Relaxed structures from a DFT study of the intrinsic stacking fault on (111) in a random zinc-blende ZnSe0.25S0.75 alloy

They can include metastable forms and reference structures, such as a clean host or a free molecule. Learned potentials proposed many of the starting structures, and made any amorphous part.

The alloy (54 S, 18 Se and 72 Zn atoms), relaxed in r2SCAN:
144
Lattice="11.5774 -6.6842 0 0 13.3684 0 0 -2.2281 18.9242" pbc="T T T"
Zn 7.726 4.419 0.314
Zn 5.793 7.699 0.323
Zn 9.655 7.717 0.311
Zn 3.771 -2.185 0.417
Zn 1.912 1.14 0.405
Zn 9.715 1.138 0.413
Zn 5.707 1.162 0.429
Zn 0.073 4.513 0.446
Zn 3.875 4.462 0.429
Zn 1.952 7.795 0.355
Zn 0.016 11.133 0.372
Zn 7.695 -2.225 0.51
Se 9.685 -5.541 2.745
S 9.652 1.086 2.747
Se 7.715 4.403 2.75
S 1.915 7.781 2.698
Se 5.775 7.784 2.748
S 0.055 11.126 2.717
S 3.829 -2.186 2.756
S 7.705 -2.185 2.835
S 1.955 1.135 2.754
S 5.749 1.097 2.773
S 3.834 4.439 2.781
S 0.021 4.499 2.786
Zn 0 8.897 3.438
Zn 1.924 -1.074 3.537
Zn 9.73 5.526 3.51
Zn 3.775 8.961 3.459
Zn 7.713 -4.39 3.605
Zn 5.754 -1.109 3.565
Zn 9.664 -1.107 3.558
Zn 7.706 2.11 3.555
Zn 3.859 2.229 3.572
Zn 0.097 2.29 3.559
Zn 5.727 5.515 3.624
Zn 1.94 5.592 3.554
S 7.721 -4.436 5.936
S 5.787 -1.089 5.916
S 9.635 -1.124 5.903
S 1.953 -1.037 5.883
S 3.858 2.23 5.919
S 7.657 2.167 5.899
Se 11.569 2.19 5.868
S 0.04 2.265 5.901
S 1.932 5.538 5.903
Se 9.654 5.589 5.931
Se 3.886 8.906 5.889
S 5.773 5.533 5.954
Zn 9.668 -3.347 6.627
Zn 1.931 10.13 6.628
Zn 5.85 -3.276 6.721
Zn 3.88 0.02 6.709
Zn 7.719 -0.026 6.712
Zn 0.069 0.072 6.718
Zn 1.951 3.344 6.709
Zn 5.778 3.316 6.71
Zn 9.55 3.276 6.659
Zn 0.002 6.583 6.714
Zn 3.839 6.605 6.719
Zn 7.646 6.723 6.716
Se 1.968 10.04 9.042
S 5.797 -3.32 9.06
Se 9.652 -3.337 9.065
S 3.878 0.034 9.06
S 7.696 -0.009 9.06
S 0.025 0.057 9.054
S 5.76 3.336 9.058
Se 9.601 3.314 9.082
S 1.96 3.352 9.057
S 0.002 6.635 9.055
S 3.867 6.642 9.052
S 7.687 6.684 9.059
Zn 1.953 1.143 9.841
Zn 5.802 1.135 9.849
Zn 1.932 7.722 9.791
Zn 5.768 7.816 9.78
Zn 0.002 11.221 9.797
Zn 9.629 -5.636 9.861
Zn 3.933 -2.167 9.872
Zn 7.663 -2.195 9.892
Zn 9.649 1.003 9.879
Zn 3.865 4.442 9.868
Zn 0.078 4.458 9.899
Zn 7.617 4.489 9.875
S 9.647 -5.558 12.206
S 3.889 -2.176 12.216
S 7.714 -2.2 12.235
S 5.803 1.129 12.2
S 9.62 1.051 12.22
S 1.952 1.161 12.183
S 0.004 4.434 12.242
S 3.859 4.408 12.223
S 7.683 4.44 12.219
Se 1.91 7.769 12.233
Se 5.796 7.802 12.219
Se 0.006 11.163 12.222
Zn 3.863 0.044 12.943
Zn 9.585 3.278 12.936
Zn 5.788 -3.259 13.031
Zn 9.634 -3.339 12.976
Zn 7.692 0.008 13.023
Zn 0.025 0.104 12.966
Zn 1.93 3.344 13.03
Zn 5.779 3.328 13.022
Zn 7.789 6.639 13.018
Zn 11.5 -0.056 13.067
Zn 3.859 6.582 13.065
Zn 2.016 10.066 13.061
S 9.634 -3.305 15.329
S 5.779 -3.337 15.365
Se 0.006 0.036 15.397
Se 3.87 0.011 15.386
S 7.72 0.001 15.372
Se 9.647 3.307 15.377
S 1.923 3.379 15.382
S 5.776 3.353 15.373
S 0.002 6.648 15.407
S 3.85 6.65 15.398
S 7.695 6.688 15.354
S 1.98 9.982 15.406
Zn 9.559 -5.501 16.113
Zn 7.701 -2.225 16.09
Zn 5.774 7.804 16.07
Zn 3.872 -2.285 16.223
Zn 11.562 -2.247 16.172
Zn 9.656 1.015 16.201
Zn 5.856 1.156 16.194
Zn 3.856 4.439 16.171
Zn 7.665 4.491 16.157
Zn 1.931 7.763 16.165
Zn 0.085 11.098 16.194
Zn 1.942 1.22 16.258
Se 9.663 -5.55 18.539
Se 7.703 -2.193 18.53
S 5.773 1.129 18.534
S 9.677 1.104 18.536
S 3.845 4.416 18.511
S 7.721 4.408 18.484
S 0.026 4.467 18.521
S 1.917 7.785 18.516
Se 5.749 7.791 18.513
S 0.038 11.115 18.532
S 3.82 -2.208 18.558
S 1.953 1.139 18.59

The alloy (54 S, 18 Se and 72 Zn atoms), relaxed in r2SCAN:
144
Lattice="11.5774 -6.6842 0 0 13.3684 0 1.9296 1.114 18.9249" pbc="T T T"
Zn 7.73 4.419 0.304
Zn 5.791 7.699 0.325
Zn 9.655 7.718 0.32
Zn 1.919 1.138 0.417
Zn 9.713 1.143 0.405
Zn 5.702 1.16 0.43
Zn 11.589 4.446 0.374
Zn 0.07 4.514 0.44
Zn 3.873 4.467 0.42
Zn 1.954 7.795 0.353
Zn 3.775 11.188 0.424
Zn 7.7 -2.227 0.51
S 9.652 1.086 2.741
Se 7.716 4.401 2.742
S 11.63 4.439 2.719
S 1.916 7.78 2.696
Se 5.772 7.783 2.749
S 7.706 -2.187 2.835
S 11.597 -2.187 2.782
S 1.957 1.134 2.762
S 5.746 1.096 2.774
S 3.833 4.439 2.775
Se 9.683 7.827 2.752
S 3.83 11.184 2.76
Zn 11.578 2.211 3.438
Zn 9.728 5.524 3.512
Zn 3.773 8.962 3.459
Zn 1.921 12.292 3.539
Zn 11.674 -4.394 3.56
Zn 5.757 -1.109 3.567
Zn 9.665 -1.106 3.556
Zn 7.707 2.109 3.55
Zn 3.861 2.231 3.574
Zn 5.728 5.512 3.619
Zn 1.939 5.59 3.552
Zn 7.709 8.977 3.607
S 11.616 -4.42 5.902
S 5.791 -1.089 5.918
S 9.637 -1.123 5.901
S 3.861 2.232 5.921
S 7.661 2.166 5.895
Se 11.573 2.192 5.867
S 1.931 5.537 5.903
S 5.774 5.532 5.949
Se 9.654 5.591 5.932
Se 3.885 8.912 5.888
S 7.717 8.934 5.938
S 1.951 12.332 5.884
Zn 9.666 -3.347 6.622
Zn 1.931 10.134 6.638
Zn 11.579 -0.098 6.715
Zn 3.881 0.019 6.703
Zn 7.723 -0.025 6.716
Zn 1.95 3.341 6.708
Zn 5.784 3.316 6.71
Zn 9.552 3.276 6.654
Zn 3.841 6.609 6.706
Zn 7.644 6.723 6.715
Zn 11.645 6.756 6.723
Zn 5.847 10.094 6.727
S 3.87 6.652 9.037
Se 9.647 -3.343 9.059
S 3.878 0.025 9.053
S 7.698 -0.009 9.065
S 11.575 -0.042 9.057
S 1.957 3.344 9.056
S 5.77 3.333 9.057
Se 9.602 3.314 9.076
S 7.687 6.683 9.059
S 11.602 6.736 9.061
Se 1.968 10.046 9.053
S 5.791 10.048 9.068
Zn 1.96 1.129 9.844
Zn 5.793 1.125 9.843
Zn 3.868 4.452 9.832
Zn 11.573 4.532 9.81
Zn 1.935 7.723 9.786
Zn 5.771 7.815 9.786
Zn 7.66 -2.198 9.891
Zn 11.648 -2.224 9.881
Zn 9.645 1.014 9.892
Zn 7.629 4.491 9.879
Zn 9.629 7.728 9.862
Zn 3.933 11.204 9.895
S 7.709 -2.206 12.233
S 11.567 -2.245 12.221
S 1.967 1.134 12.187
S 5.781 1.113 12.193
S 9.607 1.077 12.236
S 3.866 4.431 12.177
S 7.703 4.449 12.224
Se 11.571 4.469 12.237
Se 1.923 7.77 12.226
Se 5.805 7.797 12.229
S 9.648 7.803 12.208
S 3.894 11.195 12.244
Zn 1.942 3.347 12.934
Zn 5.778 3.331 12.943
Zn 9.629 -3.347 12.967
Zn 3.868 0.034 13.027
Zn 7.679 0.005 13.003
Zn 11.5 -0.044 13.036
Zn 9.58 3.294 13.024
Zn 11.602 6.785 12.967
Zn 3.867 6.584 13.077
Zn 7.793 6.641 13.051
Zn 2.013 10.064 13.063
Zn 5.791 10.096 13.052
S 9.604 -3.329 15.32
S 7.697 -0.003 15.346
S 3.89 -0.039 15.382
S 11.553 0.03 15.369
Se 5.799 3.342 15.386
S 9.648 3.331 15.374
Se 1.93 3.363 15.374
S 3.857 6.7 15.414
S 7.723 6.691 15.393
Se 11.59 6.681 15.396
S 1.964 10.001 15.405
S 5.776 10.019 15.389
Zn 7.701 -2.216 16.081
Zn 11.479 -2.18 16.103
Zn 9.611 1.109 16.1
Zn 5.792 7.794 16.149
Zn 5.79 1.046 16.209
Zn 2.024 1.081 16.226
Zn 11.596 4.363 16.167
Zn 7.787 4.488 16.199
Zn 1.919 7.785 16.168
Zn 9.598 7.855 16.162
Zn 3.868 11.125 16.185
Zn 3.865 4.537 16.265
Se 7.68 -2.234 18.519
Se 11.593 -2.215 18.532
S 5.748 1.131 18.549
Se 9.627 1.147 18.537
S 11.608 4.448 18.514
S 7.7 4.469 18.537
S 1.956 7.813 18.52
S 5.777 7.764 18.498
S 9.653 7.757 18.488
S 3.85 11.133 18.528
S 1.973 1.091 18.553
S 3.881 4.475 18.594

The alloy (54 S, 18 Se and 72 Zn atoms), relaxed in r2SCAN:
144
Lattice="11.5774 -6.6842 0 0 13.3684 0 -1.9296 1.114 18.9247" pbc="T T T"
Zn 7.728 4.423 0.309
Zn 5.791 7.696 0.318
Zn 9.651 7.72 0.318
Zn 1.918 1.141 0.413
Zn 9.71 1.14 0.415
Zn 5.705 1.158 0.435
Zn 0.073 4.513 0.444
Zn 3.87 4.465 0.418
Zn 1.953 7.799 0.351
Zn 0.016 11.13 0.372
Zn 3.765 11.185 0.419
Zn 7.701 -2.224 0.51
S 9.652 1.085 2.748
Se 7.716 4.403 2.745
S 1.916 7.781 2.695
Se 5.773 7.782 2.745
S 0.056 11.125 2.717
Se 9.684 -5.541 2.75
S 3.829 -2.186 2.757
S 7.707 -2.186 2.836
S 1.958 1.134 2.759
S 5.75 1.096 2.777
S 3.833 4.439 2.773
S 0.021 4.497 2.785
Zn 0.002 8.897 3.437
Zn 1.924 -1.076 3.539
Zn 9.73 5.525 3.51
Zn 3.774 8.961 3.459
Zn 7.709 -4.392 3.605
Zn 5.755 -1.11 3.567
Zn 9.665 -1.108 3.559
Zn 7.708 2.111 3.555
Zn 3.861 2.231 3.573
Zn 0.098 2.289 3.56
Zn 5.727 5.513 3.62
Zn 1.941 5.59 3.551
S 7.716 -4.437 5.936
S 5.788 -1.086 5.918
S 9.634 -1.123 5.903
S 1.956 -1.038 5.885
S 3.86 2.231 5.92
S 7.661 2.17 5.899
S 0.04 2.264 5.902
S 1.929 5.535 5.902
Se 9.654 5.591 5.93
Se -0.005 8.879 5.866
Se 3.881 8.91 5.889
S 5.772 5.533 5.951
Zn 9.665 -3.349 6.62
Zn 1.928 10.133 6.644
Zn 5.846 -3.274 6.719
Zn 3.881 0.022 6.711
Zn 7.72 -0.021 6.717
Zn 0.071 0.069 6.715
Zn 1.952 3.34 6.711
Zn 5.781 3.316 6.709
Zn 9.554 3.278 6.658
Zn 0 6.588 6.709
Zn 3.837 6.606 6.709
Zn 7.645 6.721 6.717
S -0.002 6.646 9.049
S 3.866 6.645 9.04
S 5.79 -3.318 9.057
Se 9.65 -3.343 9.056
S 0.032 0.046 9.051
S 3.877 0.032 9.064
S 7.697 -0.001 9.066
S 1.964 3.341 9.06
S 5.766 3.332 9.057
Se 9.608 3.314 9.081
S 7.69 6.678 9.061
Se 1.962 10.046 9.06
Zn 1.933 7.721 9.791
Zn 9.644 7.722 9.849
Zn 5.768 7.816 9.768
Zn -0.007 11.223 9.828
Zn 3.932 -2.163 9.887
Zn 7.659 -2.194 9.876
Zn 9.649 1.013 9.893
Zn 1.95 1.129 9.856
Zn 5.795 1.132 9.859
Zn 3.873 4.447 9.852
Zn 0.078 4.466 9.868
Zn 7.626 4.478 9.877
S 9.678 -5.573 12.192
S 3.887 -2.171 12.233
S 7.712 -2.199 12.215
S 1.937 1.134 12.202
S 5.784 1.126 12.213
S 9.62 1.07 12.237
S 3.872 4.421 12.202
S 7.698 4.42 12.221
S 0.003 4.452 12.203
Se 1.915 7.764 12.233
Se 5.801 7.801 12.205
Se -0.018 11.168 12.26
Zn 9.642 -3.345 12.907
Zn 1.931 3.35 12.946
Zn 5.796 -3.268 13.024
Zn 3.852 0.044 12.997
Zn 7.691 0.006 13.003
Zn 5.781 3.337 13.017
Zn 9.58 3.277 13.035
Zn 7.806 6.636 12.962
Zn 2.004 10.062 13.05
Zn 0.019 0.096 13.063
Zn -0.079 6.63 13.067
Zn 3.87 6.587 13.071
S 3.846 0.006 15.342
S 7.699 0.038 15.346
S 5.751 -3.319 15.358
Se 9.643 -3.326 15.357
Se 1.942 3.35 15.388
S 5.796 3.339 15.368
S 9.655 3.301 15.386
S -0.022 6.711 15.407
S 3.853 6.682 15.407
Se 7.74 6.653 15.393
S 1.931 10.015 15.389
S 0.038 13.342 15.405
Zn 3.841 -2.204 16.094
Zn 7.633 -2.165 16.106
Zn 5.761 1.116 16.09
Zn 5.745 7.842 16.144
Zn 0 11.114 16.148
Zn 9.736 -5.602 16.228
Zn 1.942 1.055 16.217
Zn 9.625 1.102 16.184
Zn 7.737 4.352 16.195
Zn -0.003 4.541 16.249
Zn 3.931 4.483 16.208
Zn 1.923 7.792 16.151
Se 7.737 -2.21 18.534
Se 5.769 1.149 18.53
S 9.671 1.129 18.529
S 7.748 4.446 18.531
S 3.843 4.467 18.543
S 1.913 7.763 18.499
S 5.795 7.754 18.478
S -0.014 11.13 18.505
Se 3.818 11.137 18.528
S -1.89 1.093 18.553
S 1.891 1.133 18.555
S 0.019 4.476 18.584

The alloy (54 S, 18 Se and 72 Zn atoms), relaxed in r2SCAN:
144
Lattice="11.5774 -6.6842 0 0 13.3684 0 1.9296 1.114 18.9242" pbc="T T T"
Zn 7.71 4.399 0.284
Zn 5.786 7.698 0.332
Zn 9.647 7.721 0.326
Zn 1.911 1.135 0.391
Zn 9.721 1.147 0.402
Zn 11.593 4.448 0.387
Zn 0.078 4.522 0.443
Zn 3.854 4.461 0.421
Zn 1.964 7.803 0.358
Zn 3.787 11.192 0.424
Zn 7.711 -2.223 0.508
Zn 5.701 1.146 0.451
S 1.955 1.133 2.743
S 9.656 1.089 2.74
Se 7.709 4.394 2.729
S 11.631 4.441 2.727
S 1.918 7.784 2.702
S 7.712 -2.186 2.834
S 11.603 -2.184 2.782
S 5.75 1.091 2.787
S 3.826 4.438 2.773
Se 5.771 7.784 2.755
Se 9.682 7.829 2.756
S 3.835 11.186 2.761
Zn 11.579 2.212 3.444
Zn 9.719 5.521 3.504
Zn 3.774 8.965 3.468
Zn 1.925 12.295 3.536
Zn 11.678 -4.394 3.555
Zn 5.762 -1.114 3.573
Zn 9.67 -1.104 3.553
Zn 7.711 2.11 3.556
Zn 3.856 2.228 3.567
Zn 5.725 5.508 3.613
Zn 1.94 5.594 3.557
Zn 7.709 8.979 3.61
S 11.617 -4.421 5.897
S 5.793 -1.091 5.922
S 9.64 -1.122 5.898
S 3.857 2.228 5.914
S 7.661 2.167 5.899
Se 11.57 2.196 5.874
S 1.93 5.536 5.907
S 5.769 5.529 5.945
Se 9.647 5.589 5.925
Se 3.884 8.912 5.897
S 7.717 8.934 5.941
S 1.952 12.333 5.882
Zn 9.669 -3.345 6.621
Zn 1.929 10.136 6.644
Zn 11.579 -0.096 6.716
Zn 3.882 0.017 6.702
Zn 7.726 -0.025 6.715
Zn 1.951 3.339 6.708
Zn 5.778 3.313 6.704
Zn 9.549 3.28 6.664
Zn 3.84 6.607 6.712
Zn 7.638 6.721 6.712
Zn 11.641 6.754 6.712
Zn 5.849 10.093 6.733
S 3.867 6.647 9.043
S 11.597 6.736 9.049
Se 9.658 -3.336 9.057
S 3.884 0.025 9.052
S 7.709 -0.009 9.063
S 11.579 -0.039 9.056
S 1.963 3.336 9.056
S 5.758 3.328 9.052
Se 9.596 3.326 9.088
S 7.677 6.681 9.056
Se 1.968 10.055 9.06
S 5.798 10.052 9.074
Zn 1.956 1.117 9.831
Zn 5.805 1.122 9.834
Zn 3.864 4.446 9.844
Zn 11.571 4.541 9.813
Zn 1.934 7.73 9.782
Zn 9.621 7.731 9.838
Zn 5.765 7.819 9.78
Zn 7.674 -2.197 9.89
Zn 11.665 -2.221 9.876
Zn 9.652 1.023 9.884
Zn 7.603 4.488 9.876
Zn 3.938 11.207 9.894
S 7.727 -2.202 12.228
S 11.595 -2.243 12.211
S 1.953 1.114 12.17
S 5.802 1.106 12.179
S 9.614 1.085 12.223
S 3.856 4.422 12.19
S 7.659 4.437 12.216
Se 11.568 4.49 12.238
Se 1.928 7.777 12.218
Se 5.792 7.798 12.218
S 9.639 7.805 12.176
S 3.9 11.199 12.239
Zn 11.588 -4.486 12.896
Zn 3.875 2.21 12.919
Zn 5.818 -1.084 13.021
Zn 9.669 -1.127 12.976
Zn 7.698 2.218 12.988
Zn 11.502 2.19 13.04
Zn 1.952 5.482 13.039
Zn 5.749 5.496 13.05
Zn 9.538 5.611 12.965
Zn 7.783 8.957 13.007
Zn 1.999 12.308 13.043
Zn 3.857 9.011 13.067
Se 11.575 -4.454 15.339
S 9.648 -1.092 15.315
S 7.711 2.206 15.344
S 5.802 -1.115 15.365
Se 3.882 2.231 15.366
S 11.589 2.205 15.381
Se 9.607 5.534 15.396
S 1.953 5.607 15.376
S 5.756 5.574 15.392
S 3.864 8.937 15.406
S 7.689 8.932 15.354
S 1.972 12.219 15.389
Zn 7.739 -2.212 16.08
Zn 11.582 -2.133 16.101
Zn 9.643 1.119 16.092
Zn 5.783 7.8 16.141
Zn 1.939 1.033 16.214
Zn 5.858 1.068 16.199
Zn 7.609 4.386 16.198
Zn 11.645 4.407 16.168
Zn 3.84 4.522 16.225
Zn 1.942 7.813 16.164
Zn 9.567 7.834 16.184
Zn 3.899 11.147 16.187
Se 7.692 -2.234 18.521
Se 11.609 -2.208 18.533
S 1.952 1.084 18.545
S 5.756 1.132 18.544
Se 9.632 1.152 18.535
S 7.664 4.442 18.538
S 11.617 4.456 18.516
S 9.646 7.747 18.507
S 1.968 7.822 18.52
S 5.776 7.761 18.496
S 3.859 11.142 18.533
S 3.87 4.472 18.566

The alloy (54 S, 18 Se and 72 Zn atoms), relaxed in r2SCAN:
144
Lattice="11.5774 -6.6842 0 0 13.3684 0 -1.9296 1.114 18.9247" pbc="T T T"
Zn 7.709 4.418 0.311
Zn 5.805 7.691 0.309
Zn 9.633 7.723 0.336
Zn 3.782 -2.184 0.433
Zn 1.9 1.147 0.399
Zn 9.718 1.142 0.422
Zn 5.705 1.152 0.429
Zn 0.078 4.517 0.437
Zn 3.857 4.467 0.423
Zn 1.962 7.802 0.363
Zn 0.006 11.135 0.356
Zn 7.723 -2.233 0.512
S 1.952 1.135 2.747
Se 7.707 4.402 2.746
S 1.918 7.783 2.705
Se 5.775 7.781 2.739
S 0.052 11.127 2.707
Se 9.675 -5.539 2.761
S 3.834 -2.185 2.767
S 7.714 -2.189 2.836
S 5.75 1.094 2.773
S 9.656 1.09 2.754
S 3.825 4.439 2.774
S 0.024 4.498 2.778
Zn 0.003 8.904 3.443
Zn 1.92 -1.075 3.531
Zn 9.725 5.521 3.506
Zn 3.78 8.96 3.464
Zn 7.703 -4.391 3.615
Zn 5.763 -1.11 3.567
Zn 9.67 -1.106 3.557
Zn 7.706 2.111 3.556
Zn 3.857 2.227 3.564
Zn 0.096 2.291 3.556
Zn 5.719 5.514 3.619
Zn 1.938 5.592 3.557
S 7.717 -4.435 5.944
S 5.794 -1.09 5.918
S 9.641 -1.123 5.9
S 1.952 -1.037 5.878
S 3.858 2.229 5.912
S 7.66 2.168 5.9
S 0.041 2.263 5.897
S 1.931 5.537 5.906
S 5.768 5.532 5.949
Se 9.65 5.587 5.927
Se -0.006 8.881 5.873
Se 3.888 8.911 5.894
Zn 9.67 -3.347 6.62
Zn 1.932 10.135 6.64
Zn 5.85 -3.273 6.734
Zn 3.882 0.018 6.699
Zn 7.726 -0.025 6.715
Zn 0.066 0.068 6.712
Zn 1.951 3.339 6.707
Zn 5.778 3.315 6.704
Zn 9.55 3.278 6.665
Zn 0.003 6.588 6.715
Zn 3.839 6.609 6.715
Zn 7.641 6.72 6.713
S 0.018 0.048 9.048
S 3.881 0.028 9.049
S 3.865 6.651 9.046
S 5.8 -3.314 9.076
Se 9.661 -3.339 9.056
S 7.709 -0.01 9.063
S 1.96 3.338 9.056
S 5.755 3.332 9.052
Se 9.593 3.32 9.089
S 0 6.643 9.056
S 7.679 6.68 9.057
Se 1.965 10.051 9.057
Zn 1.952 1.119 9.827
Zn 5.805 1.126 9.83
Zn 3.861 4.449 9.845
Zn 1.93 7.729 9.787
Zn 9.623 7.73 9.84
Zn 5.768 7.819 9.779
Zn -0.009 11.22 9.811
Zn 3.935 -2.161 9.886
Zn 7.681 -2.198 9.889
Zn 9.653 1.018 9.889
Zn 0.085 4.462 9.881
Zn 7.604 4.487 9.877
S 9.646 -5.561 12.178
S 3.894 -2.169 12.229
S 7.747 -2.202 12.228
S 1.942 1.119 12.164
S 5.807 1.114 12.174
S 9.619 1.076 12.23
S 0.013 4.441 12.218
S 3.852 4.427 12.191
S 7.664 4.436 12.218
Se 1.918 7.769 12.223
Se 5.799 7.795 12.216
Se -0.013 11.167 12.236
Zn 0.009 2.206 12.916
Zn 3.868 2.209 12.904
Zn 7.789 -4.41 13.007
Zn 1.989 -1.054 13.031
Zn 5.826 -1.089 12.98
Zn 9.679 -1.124 13.016
Zn 7.714 2.217 12.989
Zn 5.751 5.49 13.05
Zn 9.542 5.617 12.966
Zn 3.855 9.003 13.044
Zn 1.941 5.474 13.051
Zn -0.081 8.873 13.059
S 5.816 -1.128 15.315
Se 3.867 2.22 15.347
S 7.744 2.205 15.345
S 7.7 -4.435 15.353
S 9.669 -1.085 15.365
Se -0.009 2.248 15.365
S 1.929 5.59 15.391
S 5.759 5.558 15.392
Se 9.614 5.556 15.396
S 0.002 8.894 15.402
S 3.857 8.922 15.38
S 1.952 12.235 15.375
Zn 3.896 -2.215 16.095
Zn 7.738 -2.208 16.077
Zn 5.864 1.06 16.109
Zn 1.936 7.804 16.147
Zn 5.788 7.8 16.108
Zn 9.571 -5.525 16.22
Zn 1.925 1.039 16.233
Zn 9.652 1.12 16.178
Zn 7.634 4.387 16.193
Zn 0.005 4.539 16.211
Zn 3.829 4.506 16.205
Zn 0.061 11.103 16.18
Se 7.755 -2.217 18.516
Se 5.785 1.141 18.546
S 9.681 1.138 18.529
S 7.729 4.447 18.532
S 3.819 4.464 18.543
S 5.801 7.741 18.456
S 1.919 7.765 18.501
S 9.658 7.787 18.549
S -0.001 11.135 18.53
Se 3.835 11.137 18.531
S 1.881 1.131 18.568
S 0.017 4.479 18.558

The alloy (54 S, 18 Se and 72 Zn atoms), relaxed in r2SCAN:
144
Lattice="11.5774 -6.6842 0 0 13.3684 0 0 -2.2281 18.9248" pbc="T T T"
Zn 7.715 4.399 0.318
Zn 5.797 7.698 0.33
Zn 9.646 7.703 0.306
Zn 3.784 -2.175 0.406
Zn 1.909 1.125 0.412
Zn 5.708 1.149 0.441
Zn 9.714 1.157 0.412
Zn 0.079 4.519 0.435
Zn 3.865 4.45 0.408
Zn 1.958 7.817 0.379
Zn 0.014 11.14 0.366
Zn 7.7 -2.224 0.515
Se 9.683 -5.547 2.742
S 3.835 -2.183 2.749
S 9.652 1.093 2.747
S 1.918 7.789 2.716
S 0.053 11.125 2.711
S 7.708 -2.186 2.838
S 1.954 1.126 2.754
S 5.75 1.092 2.779
S 3.83 4.435 2.766
Se 7.711 4.395 2.75
S 0.026 4.498 2.778
Se 5.777 7.786 2.754
Zn 11.576 2.218 3.446
Zn 1.925 -1.082 3.535
Zn 9.727 5.521 3.508
Zn 3.781 8.968 3.466
Zn 7.716 -4.392 3.609
Zn 5.757 -1.113 3.57
Zn 9.67 -1.104 3.551
Zn 7.706 2.107 3.563
Zn 3.857 2.227 3.566
Zn 0.095 2.288 3.551
Zn 5.721 5.511 3.616
Zn 1.942 5.591 3.553
S 7.721 -4.434 5.941
S 5.793 -1.089 5.92
S 9.639 -1.12 5.896
S 1.954 -1.039 5.88
S 3.856 2.23 5.914
S 7.659 2.169 5.905
Se 11.57 2.199 5.876
S 0.039 2.263 5.893
S 1.93 5.537 5.903
S 5.768 5.532 5.947
Se 9.651 5.589 5.928
Se 3.889 8.914 5.897
Zn 9.671 -3.344 6.621
Zn 1.932 10.134 6.644
Zn 5.853 -3.273 6.733
Zn 3.882 0.019 6.701
Zn 7.726 -0.024 6.715
Zn 0.068 0.069 6.709
Zn 1.949 3.34 6.706
Zn 5.775 3.316 6.707
Zn 9.549 3.28 6.669
Zn 0.002 6.588 6.713
Zn 3.838 6.608 6.711
Zn 7.641 6.721 6.712
S 0.022 0.047 9.046
S 3.864 6.647 9.042
S 5.802 -3.313 9.074
Se 9.657 -3.336 9.057
S 3.884 0.027 9.05
S 7.709 -0.006 9.063
S 11.576 -0.04 9.055
S 1.957 3.336 9.055
S 5.754 3.329 9.055
Se 9.597 3.321 9.092
S 7.678 6.679 9.056
Se 1.971 10.049 9.06
Zn 9.625 -5.639 9.832
Zn 1.955 1.116 9.829
Zn 5.805 1.123 9.837
Zn 3.858 4.446 9.846
Zn 11.574 4.536 9.813
Zn 1.931 7.726 9.787
Zn 5.764 7.818 9.773
Zn 3.939 -2.16 9.89
Zn 7.677 -2.191 9.89
Zn 9.652 1.019 9.892
Zn 0.084 4.464 9.88
Zn 7.604 4.484 9.876
S 9.648 -5.559 12.168
S 3.897 -2.162 12.234
S 7.736 -2.186 12.229
S 1.949 1.113 12.166
S 5.805 1.106 12.182
S 9.616 1.077 12.234
S 0.012 4.448 12.216
S 3.847 4.423 12.192
S 7.662 4.429 12.216
Se 11.573 4.485 12.237
Se 1.921 7.771 12.223
Se 5.788 7.8 12.208
Zn 0.017 2.21 12.9
Zn 3.872 2.206 12.913
Zn 7.786 -4.401 12.971
Zn 1.996 -1.055 13.048
Zn 5.817 -1.087 13.022
Zn 9.676 -1.126 13.018
Zn 7.705 2.209 13
Zn 5.749 5.492 13.033
Zn 9.543 5.613 12.95
Zn 3.848 9.017 13.049
Zn 11.497 2.188 13.053
Zn 1.942 5.479 13.058
S 7.689 -4.419 15.308
Se 0.009 2.249 15.344
S 1.963 -1.136 15.397
S 5.796 -1.129 15.366
S 9.662 -1.099 15.367
Se 3.878 2.216 15.358
S 7.727 2.184 15.358
S 1.937 5.599 15.399
S 5.758 5.569 15.372
Se 9.615 5.55 15.378
S 0.002 8.888 15.395
S 3.845 8.948 15.386
Zn 9.56 -5.507 16.135
Zn 7.731 -2.22 16.092
Zn 5.784 7.819 16.06
Zn 3.885 -2.219 16.193
Zn 1.929 1.042 16.241
Zn 5.851 1.056 16.186
Zn 9.657 1.11 16.164
Zn 7.626 4.386 16.156
Zn 0.01 4.535 16.202
Zn 3.841 4.507 16.197
Zn 1.941 7.815 16.161
Zn 0.063 11.098 16.166
S 3.823 -2.199 18.541
Se 7.71 -2.193 18.535
S 5.764 1.105 18.53
S 9.676 1.12 18.512
S 3.84 4.425 18.533
S 7.711 4.383 18.489
S 0.036 4.492 18.545
S 1.924 7.8 18.517
Se 5.76 7.79 18.509
S 0.034 11.116 18.514
Se 9.668 -5.556 18.557
S 1.944 1.112 18.577
